Relaxed crystal structures

ZnSi4C3N2 (I-4m2), relaxed in r2SCAN:
{"group": "I-4m2", "cell": {"a": 3.049, "c": 22.116}, "sites": [["Zn", "2a", 0, 0, 0], ["N", "4f", 0, 0.5, 0.0598], ["Si", "4e", 0, 0, 0.398], ["C", "4f", 0, 0.5, 0.6509], ["Si", "4e", 0, 0, 0.2005], ["C", "2c", 0, 0.5, 0.25]]}

ZnAl3SiN5 (P1), relaxed in r2SCAN:
{"group": "P1", "cell": {"a": 4.373, "b": 5.304, "c": 5.361, "alpha": 80.72, "beta": 65.9, "gamma": 65.7}, "sites": [["Zn", "1a", 0, 0, 0], ["Si", "1a", 0.5941, 0.2013, 0.5995], ["Al", "1a", 0.2043, 0.3999, 0.1999], ["Al", "1a", 0.7973, 0.5986, 0.7999], ["Al", "1a", 0.3904, 0.8011, 0.404], ["N", "1a", 0.1827, 0.3159, 0.8805], ["N", "1a", 0.7408, 0.484, 0.5029], ["N", "1a", 0.3735, 0.6832, 0.1061], ["N", "1a", 0.9189, 0.9117, 0.6794], ["N", "1a", 0.5238, 0.1083, 0.3344]]}

ZnAl2SiN4 (I-4), relaxed in r2SCAN:
{"group": "I-4", "cell": {"a": 4.345, "c": 8.73}, "sites": [["Al", "2a", 0, 0, 0], ["Zn", "2b", 0, 0, 0.5], ["Al", "2c", 0, 0.5, 0.25], ["Si", "2d", 0, 0.5, 0.75], ["N", "8g", 0.2494, 0.2215, 0.1361]]}
